Relaxed point defects in Li2Cu2SiTe3Se (Pnma)

Each is one defect in a periodic cell, named by the atoms that it adds and removes. Nearby atoms may have rearranged, and its site needn't be the most stable one. Unless it was free, the lattice is the bulk crystal's, which may come from another functional.

One interstitial H atom (Cu16HLi16Se8Si8Te24, charge +1), loosely relaxed in r2SCAN:
73
Lattice="0 8.4954 -6.8306 0 8.4954 6.8306 14.6456 0 0" pbc="T T T"
Cu 12.31 8.586 -5.75
Te 2.501 8.416 -5.322
Te 13.548 6.403 -5.112
Te 9.836 8.407 -4.975
Se 13.166 10.638 -4.855
Cu 4.983 8.595 -4.515
Li 8.133 10.636 -4.415
Si 1.313 6.415 -4.301
Li 3.3 10.651 -3.521
Li 11.331 6.369 -3.363
Si 13.277 10.613 -2.552
Cu 9.631 4.343 -2.384
Li 6.467 6.417 -2.413
Cu 9.639 8.444 -2.357
Cu 9.566 12.785 -2.365
Se 1.461 6.431 -2.003
Te 4.792 4.157 -1.915
Te 4.771 8.649 -1.911
Te 4.803 12.653 -1.91
Te 1.053 10.691 -1.769
Te 8.379 2.196 -1.628
Te 8.388 10.61 -1.648
Te 12.094 4.123 -1.518
Se 8.788 6.385 -1.453
Te 12.117 8.598 -1.537
Te 12.068 12.603 -1.55
Se 8.788 14.858 -1.446
Cu 2.315 4.383 -1.089
Cu 2.289 8.501 -1.093
Cu 2.339 12.885 -1.124
Li 13.806 6.361 -1.019
Si 5.94 2.148 -0.875
Si 5.967 10.639 -0.888
Li 14.398 13.727 -0.651
Li 3.995 6.418 -0.114
Li 4.007 14.917 -0.102
Li 10.617 10.623 0.063
Li 10.613 2.213 0.171
Si 8.637 6.38 0.846
Si 8.624 14.901 0.861
Li 0.83 2.167 0.984
Li 0.849 10.581 1.02
Cu 12.323 4.218 1.105
Cu 12.342 8.577 1.07
Cu 12.29 12.707 1.074
Se 5.828 2.159 1.421
Se 5.828 10.658 1.414
Te 2.513 4.394 1.509
Te 2.526 8.39 1.511
Te 2.491 12.902 1.497
Te 6.223 6.396 1.612
Te 6.214 14.907 1.637
Te 13.559 6.395 1.747
Te 9.827 4.389 1.882
Te 9.837 8.392 1.855
Te 9.814 12.885 1.857
Se 13.164 10.651 1.959
Cu 4.992 4.223 2.316
Cu 5.019 8.583 2.308
Cu 4.987 12.722 2.306
Li 8.137 10.649 2.386
Si 1.325 6.393 2.523
Li 3.352 10.63 3.27
Li 11.364 6.332 3.489
Si 13.371 10.713 4.246
Li 6.472 6.373 4.391
Cu 9.216 8.448 4.357
Se 1.455 6.457 4.821
Te 4.804 8.633 4.917
H 10.714 9.082 4.914
Te 1.126 10.681 5.021
Te 12.389 8.575 5.323
Cu 2.328 8.493 5.739

One interstitial H atom (Cu16HLi16Se8Si8Te24, charge -1), loosely relaxed in r2SCAN:
73
Lattice="0 8.4954 -6.8306 0 8.4954 6.8306 14.6456 0 0" pbc="T T T"
Cu 12.299 8.541 -5.77
Te 2.485 8.359 -5.367
Te 13.537 6.359 -5.062
Te 9.81 8.358 -4.977
Se 13.175 10.589 -4.861
Cu 4.962 8.496 -4.576
Si 1.322 6.369 -4.294
Li 8.166 10.609 -4.323
Li 3.345 10.604 -3.542
Li 11.293 6.336 -3.347
Si 13.319 10.595 -2.559
Li 6.425 6.362 -2.412
Cu 9.587 8.374 -2.361
Cu 9.611 12.714 -2.351
Cu 9.688 4.211 -2.322
Se 1.428 6.384 -1.984
Te 4.719 4.159 -1.929
Te 4.779 8.627 -1.923
Te 1.087 10.627 -1.782
Te 4.786 12.656 -1.847
Te 8.391 10.558 -1.576
Te 12.179 4.129 -1.548
Se 8.777 6.289 -1.471
Te 12.088 8.607 -1.548
Te 12.109 12.587 -1.544
Se 8.737 14.781 -1.466
Cu 2.237 4.309 -1.069
Cu 2.299 8.436 -1.071
Cu 2.29 12.832 -1.069
Li 13.784 6.393 -1.001
Li 13.782 14.838 -1.009
Si 5.937 10.62 -0.863
Si 6.409 2.868 -0.541
Li 3.989 6.354 -0.164
Li 4.065 14.991 -0.19
Li 10.584 2.14 -0.032
H 7.133 4.083 -0.039
Li 10.647 10.607 0.105
Si 8.607 6.302 0.836
Si 8.632 14.838 0.84
Li 0.845 2.13 0.996
Li 0.867 10.574 1.018
Cu 12.328 4.153 1.067
Cu 12.314 8.522 1.06
Cu 12.321 12.666 1.072
Se 5.777 10.558 1.433
Te 2.529 4.357 1.526
Te 2.532 8.332 1.524
Te 2.491 12.853 1.528
Se 5.863 2.102 1.565
Te 6.196 6.366 1.611
Te 6.23 14.822 1.643
Te 13.545 6.345 1.762
Te 9.833 4.318 1.862
Te 9.827 8.301 1.855
Te 9.833 12.847 1.875
Se 13.17 10.591 1.957
Li 8.116 10.573 2.293
Cu 4.981 12.645 2.305
Cu 5.037 4.182 2.41
Si 1.322 6.347 2.538
Cu 5.008 8.494 2.507
Li 11.315 6.294 3.471
Li 3.399 10.509 3.451
Si 13.321 10.598 4.265
Li 6.38 6.534 4.398
Cu 9.657 8.293 4.457
Se 1.424 6.371 4.833
Te 8.442 10.514 5.028
Te 4.916 8.749 5.065
Te 1.076 10.592 5.055
Te 12.124 8.589 5.281
Cu 2.422 8.436 5.624

One interstitial H atom (Cu32HLi32Se16Si16Te48, atomic moments summing to 0.7 μB), relaxed in r2SCAN:
145
Lattice="0 -8.4954 -13.6613 0 8.4954 -13.6613 14.6456 -8.4954 0" pbc="T T T"
Se 13.173 -6.424 -25.336
Cu 5.011 -4.331 -25.004
Si 1.35 -2.147 -24.797
H 10.419 -7.025 -23.439
Si 13.341 -6.413 -23.036
Cu 9.623 -4.178 -22.852
Li 6.493 -2.148 -22.905
Cu 9.882 -8.356 -22.845
Se 1.508 -2.124 -22.5
Te 4.77 -4.372 -22.389
Te 4.829 0.105 -22.389
Te 1.107 2.122 -22.27
Te 8.329 -6.344 -22.123
Te 12.347 -8.508 -21.963
Te 12.119 -4.427 -22.02
Se 8.806 -2.113 -21.932
Cu 2.297 -4.2 -21.58
Cu 2.337 -0.065 -21.583
Li 13.911 -10.825 -21.439
Si 5.926 -6.373 -21.326
Li 4.011 -2.143 -20.585
Li 10.637 -6.442 -20.461
Si 8.66 -2.144 -19.632
Li 0.847 2.103 -19.49
Cu 12.365 -8.48 -19.359
Cu 12.325 -4.355 -19.424
Se 5.799 -6.395 -19.028
Te 2.511 -4.154 -18.972
Te 2.516 -0.144 -18.974
Te 6.246 -2.148 -18.858
Te 13.572 -10.676 -18.688
Te 9.86 -8.606 -18.597
Te 9.838 -4.165 -18.63
Se 13.189 -6.397 -18.501
Cu 4.992 -8.478 -18.155
Cu 4.994 -4.316 -18.151
Cu 5.009 0.04 -18.167
Li 8.137 -6.389 -18.099
Si 1.343 -2.151 -17.94
Li 3.314 -6.398 -17.161
Li 3.324 2.106 -17.17
Li 11.324 -10.644 -16.981
Li 11.333 -2.16 -17.012
Si 13.324 -6.401 -16.203
Li 6.499 -10.64 -16.095
Li 6.475 -2.148 -16.085
Cu 9.65 -8.574 -15.992
Cu 9.651 -4.229 -16.024
Cu 9.644 -0.098 -16.004
Se 1.485 6.348 -15.662
Te 4.814 -8.41 -15.554
Se 1.494 -2.144 -15.642
Te 4.816 0.1 -15.559
Te 4.822 4.11 -15.568
Te 4.807 -4.385 -15.549
Te 1.075 -6.394 -15.434
Te 1.088 2.102 -15.433
Te 8.404 -6.395 -15.317
Te 8.412 2.097 -15.321
Te 12.129 -12.897 -15.189
Te 12.142 -8.404 -15.178
Te 12.134 -4.395 -15.193
Te 12.135 0.079 -15.195
Se 8.804 -10.639 -15.102
Se 8.787 -2.175 -15.144
Cu 2.322 -8.579 -14.758
Cu 2.329 4.288 -14.762
Li 13.818 -10.656 -14.686
Cu 2.321 -4.211 -14.742
Li 13.821 -2.158 -14.694
Cu 2.331 -0.078 -14.747
Si 5.994 -6.395 -14.541
Si 6.004 2.105 -14.538
Li 4.019 -10.642 -13.757
Li 4.016 -2.146 -13.744
Li 10.642 -6.4 -13.583
Li 10.649 2.073 -13.568
Si 8.659 -10.641 -12.799
Si 8.655 -2.189 -12.844
Li 0.834 -6.398 -12.655
Li 0.84 2.099 -12.658
Cu 12.336 -12.857 -12.586
Cu 12.327 -8.472 -12.571
Cu 12.339 -4.347 -12.589
Cu 12.326 0.012 -12.582
Se 5.849 -6.393 -12.242
Se 5.87 2.105 -12.237
Te 2.527 4.339 -12.157
Te 2.528 -8.631 -12.149
Te 2.515 -4.156 -12.139
Te 2.525 -0.14 -12.141
Te 6.253 -10.642 -12.021
Te 6.258 -2.148 -12.021
Te 13.569 -10.659 -11.906
Te 13.59 -2.165 -11.923
Te 9.842 -12.648 -11.781
Te 9.833 -8.63 -11.778
Te 9.848 -4.169 -11.782
Te 9.827 -0.184 -11.823
Se 13.175 -6.408 -11.68
Cu 5.015 -8.454 -11.334
Li 8.158 -6.382 -11.272
Cu 5.009 -4.325 -11.347
Cu 5.016 0.046 -11.335
Li 8.192 2.093 -11.24
Si 1.331 -2.146 -11.127
Li 3.332 -6.386 -10.339
Li 3.315 2.105 -10.341
Li 11.328 -10.634 -10.174
Li 11.387 -2.136 -10.2
Si 13.313 -6.407 -9.382
Cu 9.641 -8.535 -9.167
Cu 9.624 -4.115 -9.175
Li 6.538 -2.121 -9.24
Se 1.465 -2.144 -8.827
Te 4.826 -4.363 -8.737
Te 4.796 0.102 -8.726
Te 1.073 2.106 -8.608
Te 8.409 -6.326 -8.495
Te 12.133 -8.413 -8.362
Te 12.122 -4.404 -8.367
Se 8.889 -1.983 -8.302
Li 13.8 -10.675 -7.858
Cu 2.339 -4.192 -7.926
Cu 2.311 -0.083 -7.929
Si 6 -6.374 -7.712
Li 4.015 -2.135 -6.929
Li 10.635 -6.405 -6.753
Si 8.689 -2.1 -5.991
Cu 12.329 -8.479 -5.752
Cu 12.324 -4.353 -5.757
Li 0.836 2.095 -5.83
Se 5.851 -6.393 -5.411
Te 2.534 -4.149 -5.319
Te 2.512 -0.145 -5.319
Te 6.27 -2.134 -5.225
Te 13.572 -10.663 -5.079
Te 9.842 -4.128 -4.965
Te 9.842 -8.635 -4.948
Se 13.172 -6.413 -4.856
Cu 5.023 -4.32 -4.517
Li 8.161 -6.387 -4.434
Si 1.334 -2.151 -4.3
Si 13.312 -6.407 -2.555
Cu 9.641 -4.212 -2.344
